Relaxed surfaces of ZnN2C (Cmc21)

Miller indices refer to the conventional cell with roughly a = 3.3 Å, b = 10.2 Å, c = 6.2 Å. A slab's termination, or an adsorbate's site, needn't be the most stable one. Unless it was free, the lattice is the bulk crystal's, which may come from another functional.

A (110) slab (8 C, 16 N and 8 Zn atoms), relaxed in r2SCAN:
32
Lattice="5.298 0 0 0 6.1701 0 0 0 25.5304" pbc="T T F"
N 1.462 5.947 7.049
C 2.537 5.513 7.31
N 3.678 5.029 7.532
Zn 3.577 3.226 8.095
Zn 5.159 6.14 8.082
N 5.044 2.016 8.213
C 0.849 2.383 8.598
N 1.959 2.662 9.022
N 0.19 5.76 10.109
C 1.307 5.467 10.502
N 2.413 5.09 10.881
Zn 2.306 3.068 10.985
N 3.889 2.012 11.424
Zn 3.985 6.144 11.359
C 4.984 2.385 11.824
N 0.803 2.675 12.227
N 4.41 5.76 13.303
C 0.229 5.47 13.707
N 1.325 5.097 14.106
Zn 1.229 3.059 14.172
Zn 2.907 6.153 14.545
N 2.8 2.005 14.649
C 3.906 2.382 15.029
N 5.024 2.675 15.422
N 3.254 5.747 16.509
C 4.364 5.468 16.932
N 0.169 5.101 17.317
Zn 1.636 0.141 17.435
Zn 0.054 3.055 17.448
N 1.535 1.944 17.999
C 2.676 2.428 18.221
N 3.751 2.862 18.481

A (100) slab (14 C, 28 N and 14 Zn atoms), relaxed in r2SCAN:
56
Lattice="6.1701 0 0 0 10.0434 0 0 0 24.0724" pbc="T T F"
N 4.905 0.747 6.705
N 1.82 9.296 6.705
C 5.358 1.912 6.933
C 2.273 8.132 6.933
N 5.756 3.014 7.11
N 2.671 7.03 7.11
Zn 3.048 0.623 7.182
Zn 6.133 9.42 7.182
C 2.413 3.048 8.627
Zn 0.03 4.17 8.593
N 2.078 4.22 8.615
N 5.163 5.823 8.615
Zn 3.115 5.873 8.593
C 5.498 6.996 8.627
N 2.653 1.846 8.661
N 5.738 8.198 8.661
N 5.177 0.805 10.282
C 5.55 1.977 10.322
N 5.841 3.161 10.349
N 2.756 6.882 10.349
C 2.465 8.066 10.322
N 2.092 9.238 10.282
Zn 3.139 0.852 10.357
Zn 0.054 9.191 10.357
N 2.758 1.865 12.036
C 2.473 3.057 12.036
Zn 0.065 4.166 12.036
N 2.107 4.223 12.036
N 5.192 5.82 12.036
Zn 3.151 5.878 12.036
C 5.558 6.986 12.036
N 5.843 8.178 12.036
Zn 3.139 0.852 13.715
C 5.55 1.977 13.75
N 5.841 3.161 13.723
N 2.756 6.882 13.723
C 2.465 8.066 13.75
Zn 0.054 9.191 13.715
N 5.177 0.805 13.79
N 2.092 9.238 13.79
N 2.653 1.846 15.412
C 2.413 3.048 15.445
C 5.498 6.996 15.445
N 5.738 8.198 15.412
Zn 0.03 4.17 15.479
N 2.078 4.22 15.457
N 5.163 5.823 15.457
Zn 3.115 5.873 15.479
Zn 3.048 0.623 16.89
Zn 6.133 9.42 16.89
N 5.756 3.014 16.962
N 2.671 7.03 16.962
C 5.358 1.912 17.139
C 2.273 8.132 17.139
N 4.905 0.747 17.367
N 1.82 9.296 17.367
